Relaxed surfaces of Ta2O5 (I41/amd)

Miller indices refer to the conventional cell with roughly a = 3.8 Å, c = 25.8 Å. A slab's termination, or an adsorbate's site, needn't be the most stable one. Unless it was free, the lattice is the bulk crystal's, which may come from another functional.

A (001) slab (10 O and 4 Ta atoms), relaxed in r2SCAN:
14
Lattice="3.8512 0 0 0 3.8512 0 0 0 26.2539" pbc="T T F"
O 0 1.926 7.615
O 1.926 0 7.661
Ta 1.926 1.926 7.999
O 1.926 1.926 9.875
O 0 1.926 11.817
Ta 1.926 1.926 11.774
O 1.926 0 12.289
O 1.926 1.926 13.965
O 0 0 14.437
Ta 1.926 0 14.48
O 1.926 0 16.379
Ta 1.926 0 18.255
O 0 0 18.638
O 1.926 1.926 18.593

A (114) slab (50 O and 20 Ta atoms), relaxed in r2SCAN:
70
Lattice="5.4465 0 0 2.7232 14.1158 0 0 0 30.2003" pbc="T T F"
O 2.619 8.361 7.274
O 2.276 1.036 8.914
Ta 2.807 8.706 8.945
O 3.064 10.613 9.204
O 7.06 13.2 9.158
O 4.249 7.727 9.615
Ta 3.664 0.794 9.904
O 6.875 7.834 9.935
Ta 2.549 12.05 10.333
O 4.105 2.667 10.44
O 5.405 5.276 10.454
Ta 5.475 7.155 10.983
O 2.931 13.898 11.128
O 6.73 11.255 11.342
O 2.907 0.206 11.477
Ta 4.327 4.153 11.555
O 4.114 11.764 11.622
O 5.222 8.926 11.932
O 3.879 6.203 12.146
O 6.611 6.673 12.511
Ta 4.13 13.733 12.576
O 5.506 3.562 12.748
Ta 5.339 10.607 12.703
O 2.705 4.074 12.797
O 1.407 1.335 13.386
Ta 2.6 6.148 13.585
O 5.5 12.647 13.577
O 2.798 13.123 13.828
O 4.041 10.249 13.977
Ta 1.543 3.067 14.1
O 6.823 10.573 14.075
O 2.786 7.845 14.413
O 1.302 5.07 14.749
O 3.951 5.429 14.9
Ta 6.844 12.586 14.985
Ta 2.687 9.57 15.215
O 2.857 2.611 15.301
O 5.506 2.97 15.451
O 4.023 0.194 15.787
Ta 5.265 4.973 16.1
O 2.709 11.582 16.126
O 5.49 11.906 16.223
O 6.733 9.032 16.372
Ta 4.208 1.892 16.615
O 4.032 9.508 16.623
O 5.401 6.704 16.814
O 4.103 3.965 17.403
O 1.302 4.478 17.452
Ta 4.192 11.548 17.497
Ta 5.401 8.423 17.624
O 5.643 1.366 17.689
O 2.929 1.836 18.054
O 4.309 13.23 18.268
Ta 2.481 3.886 18.645
O 5.417 10.392 18.578
O 3.901 7.834 18.724
O 2.801 10.901 18.858
O 6.6 8.257 19.072
Ta 1.333 0.884 19.217
O 1.403 2.764 19.747
O 2.703 5.372 19.76
Ta 6.982 10.105 19.868
O 5.379 0.206 20.265
Ta 3.144 7.246 20.297
O 2.559 0.313 20.585
O 2.471 8.956 21.042
O 6.468 11.543 20.996
O 4.532 7.003 21.286
Ta 6.724 13.45 21.256
O 6.912 13.794 22.926
